Relaxed surfaces of La3Ba2Sr4W6N18 (Immm)

Miller indices refer to the conventional cell with roughly a = 12.0 Å, b = 4.0 Å, c = 20.9 Å. A slab's termination, or an adsorbate's site, needn't be the most stable one. Unless it was free, the lattice is the bulk crystal's, which may come from another functional.

A (001) slab with La3N18Sr4W6 beyond the crystal's formula (6 Ba, 12 La, 72 N, 16 Sr and 24 W atoms), relaxed in r2SCAN:
130
Lattice="7.9682 0 0 0 11.9562 0 0 0 34.1053" pbc="T T F"
Ba 5.977 5.978 7.741
N 0.028 0 7.922
N 3.955 0 7.922
N 4.081 3.819 7.924
N 7.872 3.819 7.924
N 4.081 8.137 7.924
N 7.872 8.137 7.924
Sr 1.992 2.07 8.046
Sr 1.992 9.887 8.046
Sr 5.976 1.973 8.11
Sr 5.976 9.983 8.11
W 0.015 0 9.72
W 3.968 0 9.72
W 0.006 3.997 9.686
W 3.979 3.997 9.686
W 0.006 7.959 9.686
W 3.979 7.959 9.686
N 1.992 0 10.14
N 5.976 0 10.103
N 1.991 3.947 10.129
N 4.019 5.978 10.106
N 7.932 5.978 10.106
N 1.991 8.009 10.129
N 0.003 1.977 10.151
N 3.98 1.977 10.151
N 5.976 3.964 10.158
N 5.976 7.992 10.158
N 0.003 9.98 10.151
N 3.98 9.979 10.151
La 1.992 5.978 11.685
La 1.992 1.998 11.784
La 5.976 2 11.783
La 5.976 5.978 11.771
La 1.992 9.958 11.784
La 5.976 9.957 11.783
N 1.992 0 13.528
N 5.976 0 13.518
N -0.001 1.985 13.504
N 3.984 1.985 13.503
N 1.992 3.969 13.526
N 5.976 3.968 13.534
N 1.992 7.987 13.526
N 5.976 7.988 13.534
N -0.001 9.971 13.504
N 3.984 9.971 13.503
N 0.003 5.978 13.553
N 3.981 5.978 13.554
W 0 0 13.892
W 3.984 0 13.891
W 0.003 3.959 13.919
W 3.981 3.958 13.92
W 0.003 7.997 13.919
W 3.981 7.998 13.92
Sr 1.991 1.989 15.589
Sr 5.977 1.992 15.586
Sr 1.991 9.967 15.589
Sr 5.977 9.964 15.586
N 3.987 0 15.705
N 7.965 0 15.705
N 0.003 3.883 15.738
N 3.981 3.881 15.738
Ba 1.993 5.978 15.668
Ba 5.976 5.978 15.674
N 0.003 8.074 15.738
N 3.981 8.075 15.738
Ba -0.001 0 18.438
Ba 3.985 0 18.431
N 1.989 2.095 18.367
N 5.979 2.097 18.367
N 1.995 5.978 18.4
N 5.974 5.978 18.4
N 1.989 9.861 18.367
N 5.979 9.859 18.367
Sr 0.001 3.989 18.516
Sr 3.983 3.986 18.519
Sr 0.001 7.967 18.516
Sr 3.983 7.97 18.519
W 1.989 2.019 20.186
W 5.979 2.02 20.186
W 1.993 5.978 20.214
W 5.976 5.978 20.214
W 1.989 9.937 20.186
W 5.979 9.936 20.186
N 1.989 0 20.552
N 5.979 0 20.551
N 0 2.009 20.58
N 3.984 2.01 20.571
N 1.993 3.993 20.602
N 5.976 3.993 20.602
N 0 5.978 20.578
N 3.984 5.978 20.587
N 1.993 7.963 20.602
N 5.976 7.963 20.602
N 0 9.947 20.58
N 3.984 9.946 20.571
La 3.984 0 22.334
La 0 3.98 22.321
La 3.984 3.979 22.322
La 0 7.976 22.321
La 3.984 7.978 22.322
La 0 0 22.42
N 3.985 2.014 23.947
N 3.985 9.943 23.947
N 2.028 0 23.999
N 5.941 0 23.999
N 0.001 2.031 23.976
N 1.989 4.001 23.954
N 5.98 4.001 23.954
N 0 5.978 23.966
N 3.985 5.978 24.002
N 1.989 7.955 23.954
N 5.98 7.955 23.954
N 0.001 9.925 23.976
W 1.986 1.981 24.419
W 5.981 1.981 24.419
W 1.977 5.978 24.385
W 5.992 5.978 24.385
W 1.986 9.975 24.419
W 5.981 9.975 24.419
Sr 3.984 4.005 25.995
Sr 3.984 7.951 25.995
Sr 0 3.909 26.06
Sr 0 8.048 26.06
N 2.088 2.159 26.181
N 5.88 2.159 26.181
N 1.964 5.978 26.183
N 6.005 5.978 26.183
N 2.088 9.797 26.181
N 5.88 9.797 26.181
Ba 3.983 0 26.364

A (001) slab with Ba2La3N18Sr2W6 beyond the crystal's formula (8 Ba, 12 La, 72 N, 14 Sr and 24 W atoms), relaxed in r2SCAN:
130
Lattice="7.9682 0 0 0 11.9562 0 0 0 34.1053" pbc="T T F"
Ba 1.994 6.11 7.831
N 4.115 0.12 7.943
N 7.842 0.12 7.943
N 0.048 3.888 7.911
N 3.94 3.887 7.91
Ba 5.978 5.96 7.872
N 4.124 7.976 7.925
N 7.832 7.976 7.926
Sr 1.994 1.875 8.04
Sr 5.978 10.007 8.011
Sr 5.978 1.978 8.109
W 0.023 3.968 9.707
W 3.965 3.968 9.707
W 3.991 8.021 9.692
W 7.966 8.021 9.693
W 0.004 11.947 9.707
W 3.984 11.947 9.707
N 1.994 0.038 10.124
N 5.978 3.976 10.092
N 0.005 5.967 10.095
N 3.982 5.967 10.094
N 1.994 7.948 10.119
N 4.028 9.975 10.149
N 7.927 9.975 10.149
N 5.978 0.021 10.179
N 0.006 2.002 10.168
N 3.982 2.002 10.167
N 1.994 3.977 10.152
N 5.978 7.966 10.188
La 1.994 9.965 11.674
La 1.994 1.996 11.792
La 5.978 1.997 11.791
La 1.994 5.985 11.777
La 5.978 5.981 11.773
La 5.978 9.967 11.789
N 1.994 0.002 13.512
N 5.978 0.003 13.529
N 0.001 1.989 13.51
N 3.986 1.989 13.511
N 1.993 3.972 13.544
N 5.977 3.972 13.535
N 1.994 7.989 13.52
N 5.977 7.99 13.536
N 0.009 9.974 13.497
N 3.978 9.974 13.498
N 0.001 5.98 13.553
N 3.986 5.98 13.554
W 0.001 3.957 13.925
W 3.986 3.958 13.925
W 0.005 8.012 13.916
W 3.982 8.012 13.917
W 0.006 11.954 13.891
W 3.981 11.954 13.892
Sr 1.994 1.992 15.594
Sr 5.977 1.989 15.59
Sr 1.992 9.969 15.576
Sr 5.979 9.967 15.591
N 3.988 3.887 15.746
N 7.967 3.885 15.745
Ba 1.992 5.984 15.675
Ba 5.978 5.987 15.672
N 0.006 8.084 15.734
N 3.98 8.084 15.736
N 0.008 11.952 15.704
N 3.979 11.95 15.704
N 1.993 2.093 18.36
N 5.973 2.091 18.36
N 1.984 5.982 18.402
N 5.982 5.984 18.401
N 1.986 9.851 18.371
N 5.98 9.851 18.369
Ba 3.982 11.947 18.433
Ba 0 11.95 18.431
Sr 3.984 3.99 18.515
Sr 7.966 3.986 18.511
Sr 0 7.965 18.53
Sr 3.982 7.967 18.514
W 1.991 2.021 20.181
W 5.975 2.02 20.18
W 1.986 5.98 20.214
W 5.979 5.981 20.214
W 1.987 9.922 20.189
W 5.979 9.922 20.188
N 3.983 2.006 20.57
N 7.967 2.006 20.561
N 1.991 3.989 20.596
N 5.974 3.989 20.594
N 3.983 5.975 20.576
N 7.967 5.976 20.593
N 1.983 7.96 20.608
N 5.982 7.96 20.607
N 3.983 9.945 20.569
N 7.967 9.945 20.585
N 1.991 11.954 20.552
N 5.974 11.954 20.552
La 3.983 3.981 22.315
La 7.966 3.982 22.313
La 3.983 7.967 22.316
La 7.967 11.949 22.328
La 3.983 11.954 22.333
La 7.966 7.969 22.431
N 1.986 3.977 23.938
N 5.978 3.976 23.938
N 3.983 5.957 23.926
N 3.983 9.969 23.917
N 1.987 0.011 24.011
N 5.978 0.012 24.011
N 3.982 2.003 24.014
N 7.967 2.001 23.953
N 7.966 5.94 23.981
N 2.033 7.96 23.957
N 5.932 7.96 23.957
N 7.966 9.986 23.986
W 1.969 2.01 24.399
W 5.995 2.01 24.399
W 1.988 5.988 24.398
W 5.976 5.988 24.398
W 1.994 9.913 24.413
W 5.97 9.913 24.413
Sr 3.982 4 25.996
Sr 7.966 4.103 26.065
Sr 3.982 7.927 26.095
Ba 3.982 0.018 26.233
N 1.944 2.091 26.195
N 6.021 2.091 26.195
N 2.119 5.858 26.162
N 5.845 5.858 26.162
N 2.128 9.958 26.18
N 5.836 9.958 26.18
Ba 7.966 11.824 26.274

A (001) slab (2 Ba, 3 La, 18 N, 4 Sr and 6 W atoms), relaxed in r2SCAN:
33
Lattice="3.9841 0 0 0 11.9562 0 0 0 23.6384" pbc="T T F"
N 0 0 7.93
N 0 3.885 7.911
Ba 1.992 5.978 7.896
N 0 8.071 7.911
Sr 1.992 1.965 8.125
Sr 1.992 9.991 8.125
W 0 0 9.74
W 0 3.964 9.72
W 0 7.992 9.72
N 1.992 0 10.115
N 0 1.986 10.13
N 1.992 3.977 10.108
N 0 5.978 10.063
N 1.992 7.979 10.108
N 0 9.97 10.13
La 1.992 1.997 11.819
La 1.992 5.978 11.819
La 1.992 9.96 11.819
N 1.992 0 13.523
N 0 1.986 13.508
N 1.992 3.977 13.531
N 1.992 7.979 13.531
N 0 9.97 13.508
N 0 5.978 13.576
W 0 0 13.898
W 0 3.964 13.919
W 0 7.992 13.919
Sr 1.992 1.965 15.513
Sr 1.992 9.991 15.513
N 0 0 15.708
N 0 3.885 15.728
Ba 1.992 5.978 15.743
N 0 8.071 15.728

A (001) slab with Ba4La3N18W6 beyond the crystal's formula (10 Ba, 12 La, 72 N, 12 Sr and 24 W atoms), relaxed in r2SCAN:
130
Lattice="7.9682 0 0 0 11.9562 0 0 0 39.4846" pbc="T T F"
Ba 1.99 0 9.73
N 4.284 0 10.629
N 7.664 0 10.629
N 4.047 3.947 10.618
N 7.9 3.947 10.618
Ba 1.99 5.978 10.555
Ba 5.974 5.978 10.605
N 4.047 8.009 10.618
N 7.9 8.01 10.618
Sr 5.974 2.022 10.803
Sr 5.974 9.934 10.803
W 4.01 0 12.412
W 7.937 0 12.412
W 0.019 3.943 12.395
W 3.961 3.943 12.395
W 0.019 8.013 12.395
W 3.961 8.013 12.395
N 1.99 0 12.556
N 5.974 3.981 12.843
N 0.008 5.978 12.793
N 3.972 5.978 12.793
N 5.974 7.975 12.843
N 5.974 0 12.935
N 4.023 1.975 12.876
N 7.925 1.975 12.877
N 1.99 3.993 12.855
N 1.99 7.963 12.855
N 4.023 9.981 12.876
N 7.925 9.981 12.877
La 1.99 1.99 14.39
La 1.99 9.966 14.39
La 5.974 1.996 14.502
La 1.99 5.978 14.479
La 5.974 5.978 14.455
La 5.974 9.961 14.502
N 1.991 0 16.166
N 5.974 0 16.24
N 0.007 1.987 16.198
N 3.974 1.988 16.201
N 1.991 3.963 16.215
N 5.974 3.97 16.235
N 0 5.978 16.245
N 3.981 5.978 16.246
N 1.991 7.994 16.215
N 5.974 7.986 16.235
N 0.007 9.969 16.198
N 3.974 9.968 16.201
W 0.006 0 16.573
W 3.974 0 16.575
W 0.003 3.948 16.614
W 3.979 3.95 16.616
W 0.003 8.008 16.614
W 3.979 8.007 16.616
Sr 1.99 1.987 18.27
Sr 5.975 1.984 18.282
Sr 1.99 9.969 18.27
Sr 5.975 9.972 18.282
N 0.024 0 18.389
N 3.958 0 18.39
N 0.004 3.878 18.431
N 3.977 3.882 18.435
Ba 1.987 5.978 18.37
Ba 5.978 5.978 18.362
N 0.004 8.078 18.431
N 3.977 8.075 18.435
Ba 0.005 0 21.115
Ba 3.982 0 21.122
N 1.988 2.1 21.053
N 5.983 2.097 21.05
N 1.968 5.978 21.096
N 6.003 5.978 21.094
N 1.988 9.856 21.053
N 5.983 9.86 21.05
Sr 0.002 3.991 21.214
Sr 3.985 3.994 21.203
Sr 0.002 7.965 21.214
Sr 3.985 7.962 21.203
W 1.99 2.03 22.871
W 5.982 2.028 22.869
W 1.986 5.978 22.911
W 5.986 5.978 22.909
W 1.99 9.926 22.871
W 5.982 9.928 22.869
N 1.992 0 23.239
N 5.979 0 23.239
N 3.986 2.008 23.249
N 3.986 5.978 23.245
N 3.986 9.948 23.249
N 0.001 2.015 23.269
N 1.985 3.991 23.286
N 5.987 3.99 23.283
N 0.001 5.978 23.318
N 1.985 7.965 23.286
N 5.987 7.966 23.283
N 0.001 9.941 23.269
La 0.002 0 25.006
La 3.986 0 25.029
La 3.986 3.983 24.982
La 3.986 7.974 24.982
La 0.002 3.988 25.094
La 0.002 7.968 25.094
N 3.987 5.978 26.55
N 0.002 1.985 26.629
N 3.986 1.997 26.642
N 2.035 4.003 26.608
N 5.937 4.003 26.608
N 2.035 7.953 26.608
N 5.937 7.954 26.608
N 0.002 9.971 26.629
N 3.986 9.959 26.642
N 1.984 0 26.692
N 5.988 0 26.692
N 0.002 5.978 26.928
W 1.973 2.035 27.09
W 5.999 2.035 27.09
W 2.023 5.978 27.072
W 5.95 5.978 27.073
W 1.973 9.921 27.09
W 5.999 9.921 27.09
Sr 3.987 3.956 28.682
Sr 3.987 8 28.682
Ba 0.002 0 28.93
Ba 3.986 0 28.879
N 2.06 2.031 28.866
N 5.913 2.031 28.867
N 2.297 5.978 28.856
N 5.676 5.978 28.856
N 2.06 9.925 28.866
N 5.913 9.925 28.867
Ba 0.002 5.978 29.755
